Relaxed crystal structures

BiCdSe2Br (Pnma), relaxed in HSE06+D3:
{"group": "Pnma", "cell": {"a": 9.9, "b": 4.078, "c": 12.904}, "sites": [["Bi", "4c", 0.1941, 0.25, 0.0262], ["Cd", "4c", 0.4943, 0.25, 0.7646], ["Se", "4c", 0.251, 0.25, 0.6701], ["Se", "4c", 0.4463, 0.25, 0.3863], ["Br", "4c", 0.0772, 0.25, 0.3985]]}

Sm2S3 (Pnma), relaxed in HSE06+D3:
{"group": "Pnma", "cell": {"a": 7.284, "b": 3.932, "c": 15.199}, "sites": [["Sm", "4c", 0.1415, 0.25, 0.204], ["Sm", "4c", 0.2662, 0.25, 0.9563], ["S", "4c", 0.0064, 0.25, 0.3903], ["S", "4c", 0.1474, 0.25, 0.7811], ["S", "4c", 0.375, 0.25, 0.5671]]}

CdSbS2Cl (Pnma), relaxed in HSE06+D3:
{"group": "Pnma", "cell": {"a": 9.459, "b": 3.873, "c": 12.239}, "sites": [["Cd", "4c", 0.0004, 0.25, 0.2301], ["Sb", "4c", 0.3123, 0.25, 0.9703], ["S", "4c", 0.0513, 0.25, 0.6099], ["S", "4c", 0.2417, 0.25, 0.3332], ["Cl", "4c", 0.4247, 0.25, 0.6029]]}

CsPbI3 (Pnma), relaxed in HSE06+D3:
{"group": "Pnma", "cell": {"a": 10.3, "b": 4.725, "c": 17.549}, "sites": [["Cs", "4c", 0.0836, 0.25, 0.1713], ["Pb", "4c", 0.3408, 0.25, 0.9389], ["I", "4c", 0.1996, 0.25, 0.7854], ["I", "4c", 0.3393, 0.25, 0.5022], ["I", "4c", 0.4645, 0.25, 0.1151]]}
